Relaxed structures from a DFT study of B on Al's site at the intrinsic stacking fault on (111) in AlP (F-43m)

They can include metastable forms, forms that only their symmetry keeps from distorting, and reference structures, such as a clean host or a free molecule. Many lattices were held, and may come from another functional. Learned potentials proposed many of the starting structures, and made any amorphous part.

A periodic cell with the fault and a point defect at one site (95 Al, 1 B and 96 P atoms), relaxed in r2SCAN:
192
Lattice="11.6084 -6.7021 0 0 13.4042 0 0 0 25.2968" pbc="T T T"
P 5.806 -3.352 2.364
P 9.67 -3.35 2.357
P 0 0 2.358
P 3.87 0 2.358
P 7.74 -0.001 2.365
P 1.935 3.351 2.358
P 5.807 3.353 2.357
P 9.672 3.35 2.365
P 0 6.704 2.364
P 3.869 6.704 2.365
P 7.738 6.701 2.365
P 1.934 10.05 2.357
Al 11.605 -4.467 3.146
Al 3.872 2.236 3.146
Al 1.935 12.284 3.146
Al 7.741 -4.47 3.159
Al 5.803 -1.117 3.154
Al 9.676 -1.118 3.159
Al 7.737 2.232 3.159
Al 1.935 5.584 3.154
Al 5.801 5.584 3.159
Al 9.674 5.585 3.154
Al -0.001 8.939 3.159
Al 3.87 8.939 3.159
P 11.604 -4.467 5.518
P 5.804 -1.118 5.527
P 9.68 -1.121 5.535
P 3.872 2.235 5.518
P 7.732 2.228 5.535
P 11.606 2.241 5.535
P 1.934 5.585 5.527
P 5.796 5.582 5.535
P 9.673 5.584 5.528
P 3.87 8.944 5.535
P 7.744 8.93 5.535
P 1.934 12.283 5.518
Al 9.683 -5.591 6.331
Al 3.868 -2.223 6.331
Al 7.74 -2.236 6.316
Al 1.934 1.117 6.286
Al 5.793 1.111 6.331
Al 9.673 1.116 6.324
Al 0.009 4.461 6.331
Al 3.859 4.461 6.331
Al 7.737 4.466 6.316
Al 1.934 7.82 6.316
Al 5.803 7.819 6.324
Al 0 11.181 6.331
P 1.934 1.116 8.646
P 9.696 -5.595 8.709
P 3.864 -2.21 8.709
P 7.737 -2.235 8.686
P 5.78 1.107 8.709
P 9.673 1.116 8.697
P 0.019 4.451 8.709
P 3.849 4.451 8.709
P 7.739 4.468 8.686
P 1.934 7.818 8.686
P 5.803 7.818 8.697
P 0.003 11.194 8.709
Al 9.674 -3.352 9.478
Al 5.797 -3.344 9.484
Al 0.046 0.027 9.537
Al 3.821 0.027 9.537
Al 7.728 0 9.484
Al 1.934 3.296 9.537
Al 5.802 3.35 9.478
Al 9.679 3.358 9.484
Al 0.003 6.692 9.484
Al 3.864 6.692 9.484
Al 7.748 6.703 9.484
Al 1.934 10.053 9.478
P 9.66 -3.344 11.85
P 5.817 3.358 11.85
P 1.934 10.037 11.85
P 5.763 -3.317 11.859
P 7.687 0.017 11.859
P 0.24 0.138 11.941
P 3.628 0.138 11.941
P 1.934 3.073 11.941
P 9.714 3.385 11.859
P 0.009 6.649 11.859
P 3.859 6.649 11.859
P 7.789 6.719 11.859
Al 9.758 -5.569 12.644
Al 3.812 -2.17 12.644
Al 7.723 -2.226 12.644
B 1.934 1.117 12.636
Al 5.719 1.133 12.644
Al 9.673 1.116 12.634
Al 0.027 4.386 12.644
Al 3.841 4.387 12.644
Al 7.754 4.476 12.644
Al 1.934 7.801 12.644
Al 5.804 7.818 12.634
Al 0.056 11.234 12.644
P 1.935 1.117 14.725
P 9.678 -5.582 15.014
P 3.865 -2.233 15.014
P 7.738 -2.233 15.018
P 5.801 1.121 15.014
P 9.674 1.117 15.01
P -0.001 4.464 15.014
P 3.871 4.463 15.014
P 7.74 4.469 15.018
P 1.935 7.818 15.018
P 5.805 7.819 15.01
P 0.005 11.172 15.014
Al 0.039 0.022 15.725
Al 3.832 0.022 15.725
Al 1.935 3.308 15.725
Al 5.802 -3.35 15.797
Al 9.674 -3.351 15.803
Al 7.737 0.002 15.797
Al 5.805 3.351 15.803
Al 9.677 3.352 15.797
Al 0 6.7 15.797
Al 3.87 6.699 15.798
Al 7.742 6.704 15.797
Al 1.935 10.053 15.803
P 0.024 0.014 18.114
P 3.848 0.014 18.114
P 1.936 3.325 18.114
P 5.8 -3.349 18.167
P 9.673 -3.35 18.172
P 7.736 0.005 18.167
P 5.807 3.352 18.172
P 9.68 3.353 18.167
P -0.001 6.698 18.167
P 3.872 6.698 18.167
P 7.744 6.707 18.167
P 1.936 10.052 18.172
Al 1.936 -1.111 18.944
Al 5.786 -1.106 18.932
Al 0.006 2.232 18.944
Al 3.866 2.232 18.945
Al 1.936 5.564 18.932
Al 9.694 5.597 18.932
Al 7.737 -4.464 18.959
Al 9.67 -1.116 18.959
Al 7.743 2.238 18.959
Al 5.81 5.586 18.959
Al 0.003 8.932 18.959
Al 3.869 8.932 18.959
P 7.738 -4.466 21.33
P 1.936 -1.114 21.319
P 5.796 -1.111 21.311
P 9.672 -1.116 21.331
P 0.003 2.233 21.319
P 3.869 2.233 21.32
P 7.742 2.236 21.331
P 1.936 5.575 21.311
P 5.808 5.587 21.331
P 9.684 5.591 21.31
P 0.002 8.934 21.331
P 3.87 8.934 21.331
Al 9.676 -5.583 22.115
Al 3.869 -2.233 22.115
Al 7.732 -2.229 22.113
Al 1.936 1.118 22.116
Al 5.804 1.119 22.115
Al 9.675 1.118 22.123
Al 0.001 4.466 22.115
Al 3.871 4.467 22.115
Al 7.748 4.474 22.113
Al 1.936 7.81 22.113
Al 5.805 7.82 22.123
Al 0.003 11.172 22.115
P 9.674 -5.584 24.489
P 3.87 -2.234 24.489
P 7.735 -2.231 24.488
P 1.935 1.117 24.489
P 5.805 1.118 24.49
P 9.674 1.117 24.496
P 0 4.468 24.489
P 3.871 4.468 24.489
P 7.744 4.471 24.488
P 1.935 7.814 24.488
P 5.805 7.819 24.496
P 0.001 11.17 24.489
Al 5.804 -3.35 25.286
Al 9.671 -3.349 25.279
Al 0.001 0 25.281
Al 3.87 0 25.282
Al 7.739 0.001 25.287
Al 1.935 3.352 25.282
Al 5.808 3.353 25.279
Al 9.675 3.352 25.287
Al 0.001 6.701 25.286
Al 3.87 6.702 25.287
Al 7.74 6.703 25.287
Al 1.935 10.05 25.279

A periodic cell with the fault and a point defect at one site (95 Al, 1 B and 96 P atoms), relaxed in r2SCAN:
192
Lattice="11.6084 -6.7021 0 0 13.4042 0 0 0 25.2968" pbc="T T T"
Al 5.811 -3.355 0.002
Al 5.799 3.347 0.002
Al 0 6.709 0.002
P 5.819 -3.36 2.379
P 9.675 -3.349 2.37
P 0 0 2.361
P 3.871 -0.002 2.37
P 7.739 0 2.36
P 5.789 3.342 2.379
P 1.934 3.353 2.37
P 9.672 3.35 2.369
P 0 6.719 2.379
P 3.87 6.702 2.36
P 7.738 6.7 2.37
P 1.937 10.053 2.37
Al 7.756 -4.478 3.186
Al 1.934 -1.116 3.154
Al 5.809 -1.121 3.156
Al 9.675 -1.112 3.156
Al 0 2.233 3.154
Al 3.852 2.224 3.186
Al 7.734 2.232 3.156
Al 1.934 5.591 3.156
Al 5.8 5.581 3.156
Al 9.675 5.586 3.154
Al 3.875 8.934 3.156
Al 0 8.956 3.186
P 1.936 -1.118 5.524
P 5.813 -1.124 5.527
P 9.675 -1.106 5.527
P 0 2.236 5.524
P 7.729 2.229 5.527
P 1.934 5.596 5.527
P 5.795 5.578 5.527
P 9.672 5.584 5.524
P 3.88 8.932 5.527
P 7.776 -4.49 5.571
P 3.832 2.212 5.571
P 0 8.98 5.571
Al 3.873 -2.236 6.307
Al 7.75 -2.241 6.32
Al 5.792 1.111 6.321
Al 9.675 1.13 6.321
Al 0 4.472 6.307
Al 3.858 4.46 6.321
Al 7.735 4.466 6.307
Al 1.934 7.832 6.32
Al 5.816 7.813 6.32
Al 9.724 -5.614 6.376
Al 1.884 1.088 6.377
Al 0 11.228 6.376
P 7.78 -2.266 8.688
P 3.881 -2.241 8.672
P 5.757 1.097 8.688
P 9.681 1.168 8.688
P 3.828 4.436 8.688
P 0 4.481 8.673
P 7.728 4.461 8.673
P 5.852 7.799 8.688
P 1.929 7.87 8.688
P 9.91 -5.722 8.773
P 1.697 0.98 8.774
P 0 11.444 8.773
Al 5.82 -3.36 9.468
Al 9.73 -3.415 9.474
B 0 0 9.465
Al 3.786 -0.016 9.474
Al 7.739 0 9.471
Al 1.879 3.287 9.474
Al 5.789 3.342 9.468
Al 9.701 3.431 9.474
Al 0.001 6.72 9.468
Al 3.87 6.702 9.471
Al 7.822 6.685 9.474
Al 1.907 10.133 9.474
P 0.001 0 11.559
P 5.805 -3.351 11.843
P 9.678 -3.352 11.843
P 3.867 -0.003 11.844
P 7.739 0 11.845
P 1.932 3.35 11.844
P 5.805 3.351 11.843
P 9.673 3.354 11.844
P 0 6.702 11.843
P 3.87 6.702 11.845
P 7.742 6.699 11.844
P 1.936 10.056 11.843
Al 9.712 -5.607 12.561
Al 3.87 -2.234 12.636
Al 7.74 -2.237 12.635
Al 1.898 1.095 12.562
Al 5.802 1.118 12.634
Al 9.676 1.118 12.635
Al 0 4.468 12.636
Al 3.87 4.465 12.635
Al 7.74 4.468 12.636
Al 1.933 7.821 12.634
Al 5.807 7.82 12.635
Al 0 11.214 12.561
P 9.695 -5.597 14.958
P 3.873 -2.236 15.01
P 7.743 -2.237 15.011
P 1.915 1.105 14.959
P 5.801 1.115 15.011
P 9.675 1.121 15.011
P 0.001 4.472 15.01
P 3.867 4.466 15.011
P 7.736 4.466 15.01
P 1.935 7.823 15.011
P 5.809 7.817 15.011
P 0.001 11.194 14.958
Al 5.807 -3.353 15.8
Al 9.68 -3.365 15.781
Al 0.001 0 15.796
Al 3.855 0.002 15.781
Al 7.739 0 15.799
Al 1.93 3.337 15.781
Al 5.802 3.349 15.8
Al 9.684 3.363 15.781
Al 0.001 6.705 15.8
Al 3.87 6.702 15.799
Al 7.754 6.704 15.781
Al 1.926 10.065 15.781
P 5.804 -3.351 18.17
P 9.675 -3.358 18.157
P 0.001 0 18.167
P 3.864 0.003 18.157
P 7.74 0 18.17
P 1.935 3.344 18.157
P 5.806 3.352 18.17
P 9.68 3.355 18.157
P 0.001 6.701 18.17
P 3.87 6.702 18.17
P 7.746 6.705 18.157
P 1.93 10.057 18.157
Al 7.74 -4.469 18.957
Al 1.935 -1.117 18.959
Al 5.8 -1.114 18.955
Al 9.674 -1.123 18.956
Al 0.001 2.234 18.959
Al 3.869 2.233 18.957
Al 7.744 2.237 18.956
Al 1.935 5.579 18.956
Al 5.81 5.588 18.956
Al 9.674 5.585 18.959
Al 0.001 8.937 18.957
Al 3.865 8.939 18.956
P 7.74 -4.468 21.33
P 1.936 -1.118 21.333
P 5.802 -1.116 21.33
P 9.674 -1.12 21.33
P 0.001 2.235 21.333
P 3.87 2.234 21.33
P 7.742 2.235 21.33
P 1.935 5.582 21.33
P 5.807 5.586 21.33
P 9.673 5.584 21.333
P 0.001 8.936 21.33
P 3.868 8.938 21.33
Al 9.674 -5.585 22.124
Al 3.871 -2.235 22.13
Al 7.738 -2.234 22.122
Al 1.936 1.117 22.124
Al 5.805 1.118 22.122
Al 9.675 1.116 22.122
Al 0.001 4.469 22.13
Al 3.872 4.468 22.122
Al 7.739 4.468 22.13
Al 1.934 7.818 22.122
Al 5.804 7.82 22.122
Al 0.001 11.17 22.124
P 9.673 -5.585 24.498
P 3.874 -2.236 24.505
P 7.739 -2.235 24.496
P 1.936 1.117 24.498
P 5.804 1.117 24.496
P 9.675 1.117 24.496
P 0 4.472 24.505
P 3.87 4.467 24.496
P 7.736 4.466 24.505
P 1.935 7.819 24.496
P 5.805 7.819 24.496
P 0 11.169 24.498
Al 9.673 -3.351 25.292
Al 0 0 25.286
Al 3.871 0.001 25.292
Al 7.739 0 25.286
Al 9.674 3.35 25.292
Al 1.936 3.351 25.292
Al 3.87 6.702 25.286
Al 7.739 6.703 25.292
Al 1.935 10.052 25.292

A periodic cell with the fault and a point defect at one site (95 Al, 1 B and 96 P atoms), relaxed in r2SCAN:
192
Lattice="11.6084 -6.7021 0 0 13.4042 0 0 0 25.2968" pbc="T T T"
P 5.8 -3.348 2.35
P 5.809 3.354 2.35
P 0 6.696 2.35
P 9.673 -3.351 2.351
P 0 0 2.353
P 3.87 0 2.351
P 7.739 0 2.36
P 1.935 3.351 2.351
P 9.674 3.351 2.351
P 3.87 6.702 2.36
P 7.739 6.702 2.351
P 1.935 10.053 2.351
Al 7.736 -4.466 3.141
Al 1.936 -1.117 3.144
Al 5.803 -1.117 3.15
Al 9.675 -1.119 3.15
Al 0 2.235 3.144
Al 3.873 2.236 3.141
Al 7.74 2.235 3.15
Al 1.934 5.584 3.15
Al 5.806 5.585 3.15
Al 9.673 5.585 3.144
Al 0 8.932 3.141
Al 3.869 8.937 3.15
P 7.736 -4.467 5.515
P 1.936 -1.118 5.517
P 5.804 -1.119 5.525
P 9.676 -1.117 5.525
P 0 2.235 5.517
P 3.873 2.236 5.515
P 7.739 2.235 5.525
P 1.934 5.585 5.525
P 5.805 5.583 5.525
P 9.673 5.584 5.517
P 0 8.932 5.515
P 3.871 8.937 5.525
Al 9.671 -5.584 6.304
Al 3.868 -2.233 6.32
Al 7.741 -2.235 6.317
Al 1.938 1.118 6.303
Al 5.803 1.116 6.317
Al 9.674 1.119 6.317
Al 0 4.465 6.32
Al 3.868 4.467 6.317
Al 7.741 4.469 6.32
Al 1.936 7.821 6.317
Al 5.806 7.818 6.317
Al 0.001 11.167 6.304
P 9.672 -5.584 8.674
P 3.866 -2.232 8.696
P 7.745 -2.237 8.692
P 1.938 1.118 8.674
P 5.8 1.114 8.692
P 9.674 1.122 8.692
P 0.001 4.463 8.696
P 3.865 4.465 8.692
P 7.744 4.47 8.696
P 1.936 7.824 8.692
P 5.809 7.816 8.692
P 0.001 11.167 8.674
Al 5.805 -3.351 9.482
Al 9.676 -3.362 9.498
Al 0.001 0 9.451
Al 3.86 0.003 9.498
Al 7.74 0 9.487
Al 1.934 3.34 9.498
Al 5.805 3.351 9.482
Al 9.682 3.357 9.498
Al 0.001 6.701 9.482
Al 3.87 6.702 9.487
Al 7.749 6.705 9.498
Al 1.927 10.059 9.498
P 0.001 0 11.818
P 5.804 -3.351 11.859
P 9.678 -3.378 11.883
P 3.846 0.01 11.883
P 7.74 0 11.867
P 1.932 3.324 11.883
P 5.806 3.351 11.859
P 9.696 3.367 11.883
P 0.001 6.7 11.859
P 3.87 6.702 11.867
P 7.765 6.712 11.883
P 1.915 10.069 11.883
Al 9.723 -5.614 12.711
Al 3.868 -2.233 12.652
Al 7.745 -2.242 12.654
Al 1.887 1.089 12.711
Al 5.795 1.116 12.653
Al 9.679 1.125 12.653
Al 0.001 4.465 12.652
Al 3.865 4.46 12.653
Al 7.742 4.469 12.653
Al 1.931 7.827 12.653
Al 5.815 7.818 12.654
Al 0.001 11.226 12.711
P 7.778 -2.268 15.028
P 3.88 -2.24 15.026
P 5.757 1.1 15.028
P 9.685 1.167 15.028
P 3.832 4.434 15.028
P 0.001 4.479 15.026
P 7.73 4.462 15.026
P 5.853 7.803 15.028
P 1.925 7.869 15.028
P 9.914 -5.724 15.115
P 1.696 0.978 15.115
P 0.001 11.447 15.115
Al 5.819 -3.359 15.807
Al 9.724 -3.418 15.808
B 0.001 0 15.812
Al 3.787 -0.01 15.808
Al 7.74 0 15.798
Al 1.885 3.283 15.808
Al 5.791 3.343 15.807
Al 9.708 3.428 15.808
Al 0.001 6.718 15.807
Al 3.87 6.702 15.798
Al 7.823 6.692 15.808
Al 1.902 10.13 15.808
P 0 0 17.883
P 5.807 -3.353 18.175
P 9.674 -3.355 18.171
P 3.867 0.001 18.171
P 7.739 0 18.166
P 1.935 3.348 18.171
P 5.802 3.349 18.175
P 9.676 3.353 18.171
P 0 6.705 18.175
P 3.87 6.702 18.166
P 7.742 6.703 18.171
P 1.932 10.055 18.171
Al 1.897 -1.095 18.883
Al 0 2.191 18.884
Al 9.711 5.606 18.884
Al 7.741 -4.469 18.962
Al 5.803 -1.117 18.955
Al 9.675 -1.118 18.955
Al 3.868 2.233 18.962
Al 7.74 2.235 18.955
Al 1.935 5.584 18.956
Al 5.806 5.585 18.955
Al 0 8.939 18.962
Al 3.869 8.937 18.955
P 7.739 -4.468 21.331
P 1.912 -1.104 21.273
P 5.801 -1.114 21.325
P 9.672 -1.122 21.325
P 0 2.207 21.273
P 3.87 2.234 21.331
P 7.744 2.235 21.325
P 1.936 5.581 21.326
P 5.807 5.588 21.325
P 9.697 5.598 21.273
P 0 8.936 21.331
P 3.865 8.937 21.325
Al 9.679 -5.588 22.104
Al 3.851 -2.223 22.09
Al 7.735 -2.234 22.118
Al 1.929 1.114 22.104
Al 5.807 1.12 22.118
Al 9.675 1.113 22.118
Al 0 4.447 22.09
Al 3.874 4.469 22.118
Al 7.758 4.479 22.09
Al 1.933 7.816 22.118
Al 5.802 7.822 22.118
Al 0 11.177 22.104
P 9.676 -5.586 24.479
P 3.86 -2.229 24.469
P 7.737 -2.233 24.489
P 1.933 1.116 24.479
P 5.806 1.119 24.49
P 9.674 1.115 24.489
P 0 4.457 24.469
P 3.872 4.469 24.489
P 7.749 4.474 24.469
P 1.935 7.817 24.489
P 5.802 7.821 24.489
P 0 11.173 24.479
Al 9.674 -3.353 25.274
Al 5.796 -3.346 25.272
Al 0 0 25.276
Al 3.868 0.001 25.274
Al 7.739 0 25.283
Al 1.935 3.349 25.274
Al 5.813 3.356 25.272
Al 9.676 3.352 25.274
Al 0 6.692 25.272
Al 3.87 6.702 25.283
Al 7.741 6.703 25.274
Al 1.933 10.054 25.274

A periodic cell with the fault and a point defect at one site (95 Al, 1 B and 96 P atoms), relaxed in r2SCAN:
192
Lattice="11.6084 -6.7021 0 0 13.4042 0 0 0 25.2968" pbc="T T T"
Al 9.693 -3.36 0.027
Al 5.788 3.342 0.027
Al 1.936 10.074 0.027
P 5.816 -3.354 2.368
P 9.714 -3.372 2.412
P 0 0 2.366
P 3.872 0 2.367
P 7.749 -0.006 2.368
P 5.768 3.33 2.412
P 9.666 3.348 2.368
P 1.936 3.353 2.366
P 0.003 6.713 2.368
P 3.87 6.713 2.368
P 7.732 6.696 2.368
P 1.936 10.098 2.412
Al 7.752 -4.473 3.161
Al 1.936 -1.057 3.219
Al 5.809 -1.118 3.15
Al 9.686 -1.124 3.161
Al 0.053 2.205 3.219
Al 3.82 2.205 3.22
Al 7.729 2.229 3.161
Al 1.936 5.589 3.15
Al 5.795 5.579 3.161
Al 9.672 5.584 3.15
Al 0.002 8.95 3.161
Al 3.87 8.95 3.161
P 7.786 -4.486 5.528
P 5.813 -1.121 5.518
P 9.713 -1.147 5.528
P 7.694 2.216 5.529
P 1.936 5.595 5.518
P 5.766 5.555 5.528
P 9.667 5.581 5.518
P 0.008 8.986 5.529
P 3.864 8.986 5.528
P 1.936 -0.843 5.618
P 0.237 2.098 5.618
P 3.634 2.098 5.618
Al 9.757 -5.595 6.309
Al 3.839 -2.157 6.309
Al 7.753 -2.241 6.303
B 1.935 1.118 6.311
Al 5.723 1.107 6.309
Al 9.675 1.118 6.305
Al 0.051 4.403 6.309
Al 3.82 4.402 6.309
Al 7.726 4.461 6.303
Al 1.936 7.835 6.303
Al 5.805 7.82 6.305
Al 0.033 11.248 6.309
P 1.935 1.117 8.388
P 9.675 -5.585 8.671
P 3.869 -2.232 8.671
P 7.741 -2.235 8.671
P 5.802 1.117 8.671
P 9.673 1.117 8.672
P 0.001 4.467 8.671
P 3.868 4.467 8.671
P 7.737 4.467 8.671
P 1.935 7.822 8.671
P 5.804 7.819 8.673
P 0 11.172 8.671
Al 0.037 0.022 9.391
Al 3.832 0.022 9.392
Al 1.935 3.308 9.391
Al 9.676 -3.352 9.463
Al 5.806 -3.349 9.464
Al 7.738 -0.002 9.464
Al 5.802 3.35 9.463
Al 9.672 3.354 9.464
Al 0.002 6.702 9.464
Al 3.867 6.702 9.464
Al 7.74 6.7 9.464
Al 1.935 10.056 9.463
P 5.8 -3.349 11.84
P 9.67 -3.35 11.838
P 0.02 0.012 11.788
P 3.847 0.012 11.789
P 7.735 0.002 11.84
P 1.934 3.327 11.788
P 5.805 3.352 11.838
P 9.676 3.353 11.84
P -0.001 6.699 11.84
P 3.868 6.699 11.84
P 7.741 6.704 11.84
P 1.934 10.051 11.838
Al 9.687 -5.588 12.615
Al 3.863 -2.22 12.615
Al 7.736 -2.233 12.634
Al 1.934 1.117 12.633
Al 5.788 1.114 12.615
Al 9.673 1.117 12.635
Al 0.009 4.457 12.615
Al 3.859 4.457 12.615
Al 7.74 4.469 12.634
Al 1.934 7.817 12.634
Al 5.803 7.819 12.635
Al 0.004 11.185 12.615
P 9.678 -5.589 14.998
P 3.869 -2.227 14.998
P 7.739 -2.235 15.011
P 1.933 1.117 15.01
P 5.797 1.113 14.998
P 9.672 1.117 15.013
P 0.004 4.465 14.998
P 3.862 4.466 14.998
P 7.736 4.467 15.011
P 11.606 4.475 14.998
P 1.933 7.821 15.011
P 5.803 7.819 15.013
Al 11.607 -6.702 15.802
Al 9.678 -3.354 15.791
Al 5.801 -3.348 15.797
Al 3.868 0 15.802
Al 7.734 0.001 15.797
Al 5.798 3.348 15.791
Al 1.933 3.351 15.802
Al 9.674 3.354 15.797
Al 0 6.699 15.797
Al 3.867 6.699 15.797
Al 7.741 6.703 15.797
Al 1.933 10.059 15.791
P 9.674 -3.352 18.166
P 5.802 -3.349 18.171
P 3.87 0 18.175
P 7.736 0.001 18.171
P 1.934 3.353 18.175
P 5.802 3.351 18.166
P 9.674 3.353 18.171
P 0 6.701 18.171
P 3.868 6.701 18.171
P 7.74 6.703 18.171
P 11.606 6.702 18.175
P 1.934 10.055 18.166
Al 7.739 -4.466 18.961
Al 11.607 -4.467 18.965
Al 1.934 -1.118 18.965
Al 5.805 -1.117 18.971
Al 9.672 -1.118 18.961
Al 3.869 2.235 18.965
Al 7.738 2.236 18.961
Al 1.934 5.587 18.971
Al 5.804 5.584 18.961
Al 9.672 5.585 18.971
Al 0.001 8.936 18.961
Al 3.867 8.936 18.961
P 7.74 -4.467 21.336
P 1.935 -1.118 21.338
P 5.808 -1.119 21.347
P 9.674 -1.118 21.336
P -0.001 2.235 21.338
P 3.871 2.235 21.338
P 7.738 2.235 21.336
P 1.935 5.59 21.346
P 5.804 5.584 21.336
P 9.67 5.583 21.346
P 0.001 8.937 21.336
P 3.869 8.938 21.336
Al 9.673 -5.584 22.133
Al 3.87 -2.234 22.134
Al 7.745 -2.237 22.14
Al 1.935 1.118 22.127
Al 5.805 1.118 22.134
Al 9.674 1.117 22.125
Al 0 4.469 22.133
Al 3.871 4.469 22.133
Al 7.733 4.465 22.14
Al 1.935 7.827 22.14
Al 5.805 7.82 22.125
Al 0 11.17 22.133
P 9.674 -5.586 24.507
P 3.873 -2.234 24.508
P 7.756 -2.242 24.517
P 1.936 1.118 24.499
P 5.807 1.116 24.508
P 9.675 1.118 24.497
P 0.002 4.471 24.507
P 3.87 4.471 24.507
P 7.725 4.46 24.517
P 1.936 7.838 24.517
P 5.806 7.82 24.497
P -0.001 11.17 24.507
Al 5.811 -3.352 25.294
Al 0.003 0.001 25.292
Al 3.87 0.001 25.293
Al 7.744 -0.003 25.294
Al 9.67 3.35 25.294
Al 1.936 3.35 25.293
Al 0.003 6.709 25.294
Al 3.87 6.708 25.294
Al 7.736 6.699 25.294

A periodic cell with the fault and a point defect at one site (95 Al, 1 B and 96 P atoms), relaxed in r2SCAN:
192
Lattice="11.6084 -6.7021 0 0 13.4042 0 0 0 25.2968" pbc="T T T"
P 5.802 -3.35 2.348
P 0.025 0.013 2.296
P 3.848 0.013 2.296
P 7.737 0.003 2.348
P 1.936 3.324 2.296
P 9.679 3.352 2.348
P 0.001 6.698 2.348
P 3.872 6.698 2.348
P 7.744 6.705 2.348
P 9.675 -3.351 2.352
P 5.806 3.351 2.352
P 1.936 10.053 2.352
Al 7.739 -4.465 3.14
Al 1.936 -1.111 3.127
Al 5.787 -1.106 3.113
Al 9.672 -1.117 3.14
Al 0.007 2.231 3.127
Al 3.866 2.231 3.127
Al 7.743 2.237 3.14
Al 1.937 5.563 3.113
Al 5.81 5.585 3.14
Al 9.694 5.596 3.113
Al 0.003 8.933 3.14
Al 3.87 8.933 3.14
P 7.739 -4.467 5.512
P 1.937 -1.114 5.501
P 5.797 -1.111 5.492
P 9.673 -1.116 5.512
P 0.004 2.233 5.501
P 3.869 2.233 5.501
P 7.742 2.235 5.512
P 1.937 5.574 5.492
P 5.808 5.586 5.512
P 9.685 5.591 5.492
P 0.002 8.934 5.512
P 3.871 8.934 5.512
Al 9.677 -5.584 6.297
Al 3.869 -2.233 6.297
Al 7.733 -2.229 6.294
Al 1.936 1.117 6.299
Al 5.804 1.118 6.297
Al 9.675 1.117 6.305
Al 0.002 4.466 6.297
Al 3.871 4.466 6.297
Al 7.748 4.473 6.294
Al 1.936 7.81 6.294
Al 5.806 7.819 6.305
Al 0.004 11.171 6.297
P 9.675 -5.585 8.67
P 3.87 -2.234 8.67
P 7.737 -2.232 8.668
P 1.936 1.117 8.672
P 5.805 1.117 8.67
P 9.675 1.117 8.678
P 0.001 4.468 8.67
P 3.87 4.468 8.67
P 7.743 4.47 8.668
P 1.936 7.815 8.668
P 5.805 7.819 8.678
P 0.001 11.171 8.67
Al 5.805 -3.349 9.472
Al 9.673 -3.35 9.466
Al 0.001 0 9.47
Al 3.871 0 9.47
Al 7.739 -0.001 9.473
Al 1.936 3.351 9.47
Al 5.807 3.352 9.466
Al 9.675 3.353 9.473
Al 0.002 6.701 9.472
Al 3.869 6.701 9.473
Al 7.741 6.702 9.473
Al 1.936 10.051 9.466
P 9.675 -3.351 11.847
P -0.001 -0.001 11.85
P 3.871 -0.001 11.85
P 1.935 3.352 11.85
P 5.803 3.351 11.847
P 1.935 10.054 11.847
P 5.807 -3.349 11.853
P 7.738 -0.003 11.854
P 9.671 3.353 11.854
P 0.003 6.703 11.853
P 3.866 6.703 11.854
P 7.74 6.699 11.854
Al 9.674 -5.584 12.648
Al 3.869 -2.235 12.649
Al 1.935 1.117 12.643
Al 5.804 1.118 12.649
Al 9.674 1.117 12.645
Al -0.001 4.468 12.648
Al 3.87 4.468 12.648
Al 5.804 7.819 12.645
Al 0.001 11.17 12.648
Al 7.744 -2.237 12.656
Al 7.734 4.465 12.656
Al 1.935 7.825 12.656
P 3.871 -2.234 15.029
P 7.753 -2.243 15.04
P 1.934 1.117 15.021
P 5.805 1.115 15.029
P 9.673 1.117 15.023
P 0.001 4.47 15.029
P 3.868 4.47 15.029
P 7.723 4.459 15.04
P 11.605 4.468 15.029
P 1.934 7.837 15.04
P 5.804 7.819 15.023
P 9.672 7.817 15.029
Al 5.809 -3.352 15.816
Al 9.691 -3.361 15.844
Al 0.001 0.001 15.814
Al 3.868 0.001 15.814
Al 7.742 -0.004 15.816
Al 1.934 3.35 15.814
Al 5.786 3.341 15.844
Al 9.668 3.35 15.816
Al 0.001 6.707 15.816
Al 3.867 6.708 15.816
Al 7.735 6.698 15.816
Al 1.934 10.074 15.844
P 5.813 -3.354 18.187
P 9.711 -3.373 18.228
P 3.87 -0.001 18.184
P 7.746 -0.007 18.186
P 5.765 3.329 18.228
P 9.663 3.348 18.186
P 1.934 3.353 18.184
P 0.001 6.712 18.186
P 3.867 6.712 18.186
P 7.73 6.696 18.186
P 11.606 6.702 18.184
P 1.934 10.097 18.228
Al 7.75 -4.473 18.979
Al 1.934 -1.058 19.036
Al 5.806 -1.118 18.969
Al 9.683 -1.125 18.978
Al 0.05 2.205 19.037
Al 3.818 2.205 19.036
Al 7.726 2.229 18.978
Al 1.934 5.588 18.969
Al 5.793 5.578 18.978
Al 9.67 5.584 18.969
Al 0 8.949 18.979
Al 3.867 8.949 18.979
P 7.785 -4.486 21.346
P 5.811 -1.121 21.337
P 9.712 -1.148 21.346
P 7.693 2.216 21.346
P 1.935 5.594 21.337
P 5.765 5.554 21.346
P 9.666 5.581 21.337
P 0.007 8.985 21.346
P 3.862 8.985 21.346
P 1.935 -0.844 21.434
P 0.236 2.098 21.435
P 3.633 2.098 21.434
Al 9.756 -5.595 22.127
Al 3.837 -2.158 22.127
Al 7.752 -2.242 22.122
B 1.935 1.117 22.126
Al 5.722 1.107 22.127
Al 9.674 1.117 22.121
Al 0.049 4.402 22.127
Al 3.82 4.402 22.127
Al 7.726 4.46 22.122
Al 1.934 7.834 22.122
Al 5.804 7.819 22.121
Al 0.032 11.247 22.127
P 1.935 1.117 24.201
P 9.677 -5.584 24.49
P 3.868 -2.232 24.49
P 7.742 -2.235 24.491
P 5.803 1.118 24.49
P 9.675 1.117 24.489
P 0.002 4.465 24.49
P 3.87 4.465 24.49
P 7.738 4.467 24.491
P 1.936 7.821 24.491
P 5.805 7.819 24.488
P 0.003 11.172 24.49
Al 0.038 0.021 25.202
Al 3.832 0.022 25.202
Al 1.936 3.307 25.202
Al 9.676 -3.352 25.279
Al 5.805 -3.35 25.275
Al 7.739 -0.001 25.275
Al 5.803 3.35 25.279
Al 9.675 3.352 25.275
Al 0.002 6.701 25.275
Al 3.869 6.701 25.275
Al 7.741 6.702 25.275
Al 1.936 10.055 25.279
